Relaxed structures: Sr0.5Ca0.5Hf0.5Sn0.5O3/SrZrO3 on SrZrO3(001)

Each layer is strained to the substrate's lattice, and an alloy is one ordered cell. In a superlattice, the layers' middles were held while the interfaces relaxed.

Bulk Sr0.5Ca0.5Hf0.5Sn0.5O3, strained in its (001) plane, started from a⁻a⁻c⁺ tilts (Sr0.5Ca0.5Hf0.5Sn0.5O3), relaxed in r2SCAN:
{"group": "P-1", "cell": {"a": 5.812, "b": 5.812, "c": 7.939, "alpha": 90.01, "beta": 90.01, "gamma": 90.0}, "sites": [["Ca", "2i", 0.4619, 0.9921, 0.2508], ["Hf", "1a", 0, 0, 0], ["Hf", "1h", 0.5, 0.5, 0.5], ["O", "2i", 0.0427, 0.0762, 0.2516], ["O", "2i", 0.2153, 0.7145, 0.0358], ["O", "2i", 0.2153, 0.7154, 0.4633], ["O", "2i", 0.2888, 0.2112, 0.9493], ["O", "2i", 0.2892, 0.2108, 0.5501], ["O", "2i", 0.4925, 0.5933, 0.7516], ["Sn", "1b", 0, 0, 0.5], ["Sn", "1e", 0.5, 0.5, 0], ["Sr", "2i", 0.0321, 0.4944, 0.7506]]}

Bulk Sr0.5Ca0.5Hf0.5Sn0.5O3, strained in its (001) plane, started from a⁻a⁻c⁻ tilts (Sr0.5Ca0.5Hf0.5Sn0.5O3), relaxed in r2SCAN:
{"group": "P-1", "cell": {"a": 5.812, "b": 5.812, "c": 7.939, "alpha": 90.01, "beta": 90.02, "gamma": 90.0}, "sites": [["Ca", "2i", 0.462, 0.9921, 0.2508], ["Hf", "1a", 0, 0, 0], ["Hf", "1h", 0.5, 0.5, 0.5], ["O", "2i", 0.0428, 0.0761, 0.2516], ["O", "2i", 0.2152, 0.7145, 0.0357], ["O", "2i", 0.2152, 0.7153, 0.4634], ["O", "2i", 0.2889, 0.2112, 0.9493], ["O", "2i", 0.2893, 0.2108, 0.5501], ["O", "2i", 0.4925, 0.5933, 0.7516], ["Sn", "1b", 0, 0, 0.5], ["Sn", "1e", 0.5, 0.5, 0], ["Sr", "2i", 0.0321, 0.4944, 0.7506]]}

A superlattice of the two layers (6 Ca, 6 Hf, 72 O, 5 Sn, 18 Sr and 13 Zr atoms), relaxed in r2SCAN:
120
Lattice="5.812 0 0 0 5.812 0 -0.0035 -0.0047 48.5202" pbc="T T T"
O 4.184 1.24 0.273
O 4.624 4.108 0.369
O 0.453 0.235 1.995
Ca 5.776 2.664 2.021
O 2.354 2.97 1.987
Sr 2.945 5.637 1.972
O 4.582 4.135 3.565
O 4.162 1.26 3.664
Hf 2.902 2.913 3.974
Sn 0.001 5.808 3.967
O 1.652 4.562 4.279
O 1.221 1.682 4.366
O 5.364 5.565 5.941
Sr 2.872 0.19 5.962
O 3.45 2.858 5.971
Ca 0.047 3.127 5.955
O 1.226 1.677 7.537
O 1.658 4.559 7.655
Sn 2.905 2.904 7.939
Hf 5.811 5.81 7.939
O 4.152 1.249 8.224
O 4.583 4.132 8.341
O 0.442 0.246 9.937
Ca 5.765 2.682 9.93
O 2.362 2.948 9.911
Sr 2.937 5.623 9.919
O 4.585 4.129 11.511
O 4.156 1.249 11.617
Hf 2.904 2.903 11.909
Sn 5.81 5.809 11.909
O 1.652 4.558 12.2
O 1.223 1.678 12.306
Sr 2.871 0.184 13.898
O 3.446 2.859 13.906
Ca 0.043 3.125 13.887
O 5.367 5.561 13.881
O 1.225 1.674 15.48
O 1.658 4.556 15.595
Sn 2.904 2.9 15.882
Hf 0 5.806 15.883
O 4.152 1.245 16.167
O 4.584 4.127 16.284
O 0.444 0.239 17.884
Ca 5.764 2.677 17.871
O 2.364 2.946 17.856
Sr 2.94 5.615 17.865
O 4.593 4.12 19.465
O 4.159 1.242 19.555
Hf 2.908 2.893 19.86
Sn -0.001 5.806 19.862
O 1.654 4.55 20.165
O 1.228 1.671 20.266
Ca 0.03 3.134 21.813
O 5.364 5.566 21.839
Sr 2.867 0.173 21.866
O 3.452 2.835 21.853
O 1.178 1.722 23.475
O 1.658 4.585 23.586
Zr 5.799 0.009 23.875
Zr 2.895 2.913 23.873
O 4.11 1.224 24.188
O 4.545 4.168 24.234
O 0.432 0.135 25.921
Sr 5.768 2.744 25.92
O 2.466 2.982 25.929
Sr 2.94 5.631 25.939
O 4.154 1.247 27.67
O 4.557 4.157 27.656
Zr -0.002 0.001 27.984
Zr 2.903 2.899 27.985
O 1.249 1.653 28.32
O 1.653 4.561 28.295
Sr 2.867 0.162 30.039
O 3.334 2.804 30.04
Sr 0.032 3.071 30.041
O 5.38 5.702 30.039
O 1.246 1.653 31.775
O 1.653 4.559 31.775
Zr 2.903 2.901 32.097
Zr 5.809 5.807 32.097
O 4.152 1.243 32.42
O 4.559 4.149 32.42
O 0.43 0.1 34.15
Sr 5.773 2.733 34.15
O 2.47 3.006 34.15
Sr 2.938 5.639 34.15
O 4.152 1.243 35.88
O 4.559 4.149 35.88
Zr 2.903 2.901 36.203
Zr 5.809 5.807 36.203
O 1.246 1.653 36.525
O 1.653 4.559 36.525
Sr 2.867 0.164 38.256
O 3.336 2.797 38.256
Sr 0.032 3.07 38.256
O 5.376 5.703 38.256
O 1.245 1.652 39.984
O 1.654 4.559 39.986
Zr 2.903 2.9 40.307
Zr 5.808 5.806 40.308
O 4.151 1.242 40.629
O 4.56 4.148 40.629
O 0.428 0.101 42.361
Sr 5.774 2.729 42.358
O 2.467 2.999 42.356
Sr 2.937 5.638 42.359
O 4.153 1.24 44.098
O 4.554 4.151 44.074
Zr 2.902 2.901 44.407
Zr 5.807 5.799 44.412
O 1.25 1.643 44.736
O 1.649 4.552 44.724
Sr 2.866 0.167 46.447
O 3.342 2.818 46.453
Sr 0.038 3.051 46.473
O 5.376 5.674 46.473
O 1.275 1.612 48.144
O 1.676 4.567 48.187
Zr 2.912 2.888 48.501
Hf 0.011 5.79 48.499
